Relaxed surfaces of TlRu2P2 (I4/mmm)

Miller indices refer to the conventional cell with roughly a = 4.0 Å, c = 12.0 Å. A slab's termination, or an adsorbate's site, needn't be the most stable one. Unless it was free, the lattice is the bulk crystal's, which may come from another functional.

A (001) slab (8 P, 8 Ru and 4 Tl atoms), relaxed in r2SCAN:
20
Lattice="3.9993 0 0 0 7.9987 0 0 0 27.4188" pbc="T T F"
Tl 0 0 7.679
P 2 1.991 9.338
P 2 6.008 9.338
Ru 2 3.999 10.428
Ru 2 0 10.489
Ru 0 1.991 10.454
Ru 0 6.008 10.454
P 0 3.999 11.543
P 0 0 11.613
Tl 2 2 13.709
Tl 2 5.999 13.709
P 0 0 15.806
P 0 3.999 15.876
Ru 2 0 16.929
Ru 0 1.991 16.964
Ru 2 3.999 16.991
Ru 0 6.008 16.964
P 2 1.991 18.081
P 2 6.008 18.081
Tl 0 0 19.74

A (001) slab (4 P, 4 Ru and 2 Tl atoms), relaxed in r2SCAN with the first 4 atoms held:
10
Lattice="3.9993 0 0 0 3.9993 0 0 0 25.2865" pbc="T T F"
Tl 0 0 11.577
P 2 2 13.709
Ru 2 0 14.827
Ru 0 2 14.827
P 0 0 7.24
Ru 2 0 8.336
Ru 0 2 8.336
P 2 2 9.434
P 0 0 15.968
Tl 2 2 17.578

A (105) slab (24 P, 24 Ru and 12 Tl atoms), relaxed in r2SCAN:
60
Lattice="7.9987 0 0 -1.9997 11.9251 0 0 0 27.4982" pbc="T T F"
Tl -0.003 0.322 7.607
Ru 1.998 5.228 7.9
Ru 5.997 5.228 7.9
P 2 2.99 7.997
P 5.995 2.989 7.996
P -0.002 5.799 8.748
P 3.997 5.791 8.742
Ru -0.001 3.55 8.954
Ru 3.998 3.545 8.952
Tl 5.999 8.63 9.677
Tl 1.993 8.7 9.653
Ru 1.994 1.797 9.948
Ru 6.002 1.797 9.947
P -0.014 11.417 10.029
P 4.011 11.417 10.028
P 3.997 2.349 10.902
P -0.002 2.377 10.927
Ru -0.001 0.094 11.01
Ru 3.998 0.068 10.963
Tl 1.996 5.205 11.642
Tl 5.991 5.166 11.668
Ru -0.005 10.317 12.058
Ru 4.003 10.315 12.057
P -0.001 8.027 12.258
P 3.999 8.025 12.261
P 2 10.944 12.991
P 5.997 10.942 13.025
Ru 2 8.66 13.187
Ru 5.998 8.659 13.19
Tl 6.003 1.869 13.745
Tl 1.995 1.862 13.753
Ru 0.001 6.997 14.308
Ru 3.999 6.997 14.311
P 0.002 4.715 14.473
P 3.999 4.712 14.507
P 2 7.632 15.238
P 6 7.629 15.24
Ru 1.996 5.342 15.441
Ru 6.004 5.34 15.44
Tl 0.008 10.49 15.83
Tl 4.003 10.452 15.856
Ru 0.001 3.638 16.488
Ru 4 3.664 16.535
P 0.002 1.355 16.571
P 4.001 1.382 16.596
P 1.988 4.24 17.47
P 6.013 4.24 17.47
Ru 1.997 1.934 17.551
Ru 6.005 1.935 17.551
Tl 0 7.026 17.822
Tl 4.006 6.957 17.845
Ru 0.001 0.182 18.544
Ru 4.001 0.186 18.546
P 2.002 9.866 18.756
P 6.001 9.858 18.75
P 2.003 0.742 19.502
P 5.998 0.742 19.501
Ru 0.002 10.429 19.599
Ru 4.001 10.429 19.599
Tl 0.003 3.41 19.891

A (107) slab (14 P, 14 Ru and 7 Tl atoms), relaxed in r2SCAN:
35
Lattice="3.9993 0 0 -1.9997 15.433 0 0 0 25.7104" pbc="T T F"
P 0.001 3.754 7.332
Ru 0.001 5.982 7.495
Tl 0 13.037 8.148
Ru 2 4.189 8.347
P 2 6.447 8.406
P 0 0.023 8.86
Ru 0 2.312 9.095
Tl 0.004 9.102 9.807
Ru 2 0.469 9.89
P 2 2.738 10.11
P 2 11.8 10.539
Ru 2 14.091 10.725
Tl 0.003 5.464 11.256
Ru 0 12.279 11.562
P 0 14.57 11.757
P 2 8.165 12.274
Ru 2 10.46 12.413
Tl 0 1.847 12.855
Ru 0 8.666 13.297
P 0 10.962 13.436
P 2 4.557 13.953
Ru 2 6.848 14.148
Tl 1.997 13.663 14.455
Ru 0 5.036 14.986
P 0 7.327 15.171
P 1.999 0.956 15.6
Ru 1.999 3.225 15.82
Tl 1.996 10.025 15.904
Ru 0 1.382 16.616
P 0 3.671 16.851
P -0.001 12.68 17.305
Ru -0.001 14.938 17.363
Tl 1.999 6.09 17.563
Ru 1.999 13.144 18.215
P 1.999 15.373 18.379

A (105) slab (12 P, 12 Ru and 6 Tl atoms), relaxed in r2SCAN with the first 12 atoms held:
30
Lattice="3.9993 0 0 -1.9997 11.9251 0 0 0 26.9533" pbc="T T F"
Ru 0 0.095 11.024
Tl 2 5.219 11.569
Ru 0 10.343 12.114
P 0 8.058 12.267
P 2 10.952 13.051
Ru 2 8.667 13.204
Tl 2 1.866 13.749
Ru 0 6.99 14.294
P 0 4.704 14.447
P 2 7.599 15.231
Ru 2 5.313 15.384
Tl 0 10.438 15.929
Tl 0 0.325 7.642
Ru 1.999 5.187 7.855
P 1.999 2.95 7.977
P -0.001 5.775 8.681
Ru 0 3.523 8.933
Tl 1.991 8.663 9.707
Ru 2 1.801 9.963
P 0 11.417 10.077
P 0 2.387 10.935
Ru 0 3.651 16.484
P 0.001 1.378 16.602
P 2 4.244 17.428
Ru 2 1.944 17.545
Tl -0.001 6.925 17.856
Ru 0 0.191 18.554
P 2 9.874 18.82
P 2 0.767 19.495
Ru 0 10.462 19.653
